Relaxed surfaces of Nb3SnC2 (P63/mmc)

Miller indices refer to the conventional cell with roughly a = 3.2 Å, c = 19.0 Å. A slab's termination, or an adsorbate's site, needn't be the most stable one. Unless it was free, the lattice is the bulk crystal's, which may come from another functional.

A (0001) slab (4 C, 6 Nb and 2 Sn atoms), relaxed in r2SCAN with the first 6 atoms held:
12
Lattice="3.1845 0 0 -1.5923 2.7579 0 0 0 31.8616" pbc="T T F"
Sn 0 0 5.989
Nb 0 1.839 8.518
C 1.592 0.919 9.675
Nb 0 0 11.002
C 0 1.839 12.317
Nb 1.592 0.919 13.497
Sn 0 0 15.87
Nb 1.592 0.919 18.223
C 0 1.839 19.398
Nb 0 0 20.711
C 1.592 0.919 22.067
Nb 0 1.839 23.151

A (0001) slab with F added as an adsorbate (16 C, 1 F, 24 Nb and 8 Sn atoms), relaxed in r2SCAN with the first 24 atoms held:
49
Lattice="6.3691 0 0 -3.1845 5.5158 0 0 0 31.8616" pbc="T T F"
Sn 0 0 5.989
Sn 3.185 0 5.989
Sn -1.592 2.758 5.989
Sn 1.592 2.758 5.989
Nb 0 1.839 8.518
Nb 3.185 1.839 8.518
Nb -1.592 4.596 8.518
Nb 1.592 4.596 8.518
C 1.592 0.919 9.675
C 4.777 0.919 9.675
C 0 3.677 9.675
C 3.185 3.677 9.675
Nb 0 0 11.002
Nb 3.185 0 11.002
Nb -1.592 2.758 11.002
Nb 1.592 2.758 11.002
C 0 1.839 12.317
C 3.185 1.839 12.317
C -1.592 4.596 12.317
C 1.592 4.596 12.317
Nb 1.592 0.919 13.497
Nb 4.777 0.919 13.497
Nb 0 3.677 13.497
Nb 3.185 3.677 13.497
Sn 0.002 0.001 15.882
Sn 3.183 0.001 15.882
Sn -1.592 2.758 15.875
Sn 1.592 2.756 15.882
Nb 4.777 0.924 18.246
Nb -0.004 3.675 18.246
Nb 3.189 3.675 18.246
Nb 1.592 0.919 18.267
C 0 1.839 19.439
C 3.185 1.839 19.439
C -1.592 4.596 19.439
C 1.592 4.596 19.42
Nb -1.592 2.758 20.744
Nb 1.592 2.778 20.741
Nb 0.017 5.506 20.741
Nb 3.167 5.506 20.741
C 1.592 0.919 22.031
C 4.777 0.915 22.116
C 0.004 3.679 22.116
C 3.181 3.679 22.116
Nb 0.017 1.829 23.22
Nb 3.168 1.829 23.22
Nb -1.592 4.616 23.22
Nb 1.592 4.596 23.206
F 1.592 0.919 24.622

A (0001) slab with F added as an adsorbate (16 C, 1 F, 24 Nb and 8 Sn atoms), relaxed in r2SCAN with the first 24 atoms held:
49
Lattice="6.3691 0 0 -3.1845 5.5158 0 0 0 31.8616" pbc="T T F"
Sn 0 0 5.989
Sn 3.185 0 5.989
Sn -1.592 2.758 5.989
Sn 1.592 2.758 5.989
Nb 0 1.839 8.518
Nb 3.185 1.839 8.518
Nb -1.592 4.596 8.518
Nb 1.592 4.596 8.518
C 1.592 0.919 9.675
C 4.777 0.919 9.675
C 0 3.677 9.675
C 3.185 3.677 9.675
Nb 0 0 11.002
Nb 3.185 0 11.002
Nb -1.592 2.758 11.002
Nb 1.592 2.758 11.002
C 0 1.839 12.317
C 3.185 1.839 12.317
C -1.592 4.596 12.317
C 1.592 4.596 12.317
Nb 1.592 0.919 13.497
Nb 4.777 0.919 13.497
Nb 0 3.677 13.497
Nb 3.185 3.677 13.497
Sn 0 0 15.873
Sn 3.185 0.001 15.877
Sn 1.593 2.757 15.877
Sn 4.776 2.757 15.877
Nb 1.594 0.92 18.242
Nb 4.775 0.92 18.242
Nb 0 3.677 18.235
Nb 3.185 3.675 18.242
C 0 1.838 19.425
C 3.185 1.839 19.399
C -1.593 4.597 19.425
C 1.593 4.597 19.425
Nb 0 0 20.739
Nb -1.588 2.76 20.747
Nb 1.588 2.76 20.747
Nb 0 5.511 20.747
C 0 3.677 22.036
C 1.59 0.918 22.09
C 4.779 0.918 22.09
C 3.185 3.679 22.09
Nb 3.185 1.839 23.167
Nb 0 1.854 23.189
Nb -1.579 4.589 23.189
Nb 1.579 4.589 23.189
F 0 0 24.554

A (0001) slab with F added as an adsorbate (16 C, 1 F, 24 Nb and 8 Sn atoms), relaxed in r2SCAN with the first 24 atoms held:
49
Lattice="6.3691 0 0 -3.1845 5.5158 0 0 0 31.8616" pbc="T T F"
Sn 0 0 5.989
Sn 3.185 0 5.989
Sn -1.592 2.758 5.989
Sn 1.592 2.758 5.989
Nb 0 1.839 8.518
Nb 3.185 1.839 8.518
Nb -1.592 4.596 8.518
Nb 1.592 4.596 8.518
C 1.592 0.919 9.675
C 4.777 0.919 9.675
C 0 3.677 9.675
C 3.185 3.677 9.675
Nb 0 0 11.002
Nb 3.185 0 11.002
Nb -1.592 2.758 11.002
Nb 1.592 2.758 11.002
C 0 1.839 12.317
C 3.185 1.839 12.317
C -1.592 4.596 12.317
C 1.592 4.596 12.317
Nb 1.592 0.919 13.497
Nb 4.777 0.919 13.497
Nb 0 3.677 13.497
Nb 3.185 3.677 13.497
Sn 0 0.001 15.878
Sn 3.185 0 15.877
Sn -1.591 2.757 15.878
Sn 1.591 2.757 15.878
Nb 1.596 0.917 18.241
Nb 4.773 0.917 18.241
Nb 0 3.681 18.241
Nb 3.185 3.677 18.226
C 0 1.839 19.416
C 3.185 1.845 19.413
C -1.597 4.593 19.413
C 1.597 4.593 19.413
Nb 0 0.003 20.735
Nb 3.185 0 20.712
Nb -1.59 2.756 20.735
Nb 1.59 2.756 20.735
C 1.58 0.926 22.091
C 4.789 0.926 22.091
C 0 3.663 22.091
C 3.185 3.677 22.062
Nb 3.185 1.833 23.148
Nb -1.588 4.599 23.148
Nb 1.588 4.599 23.148
Nb 0 1.839 23.277
F 0 1.839 25.2
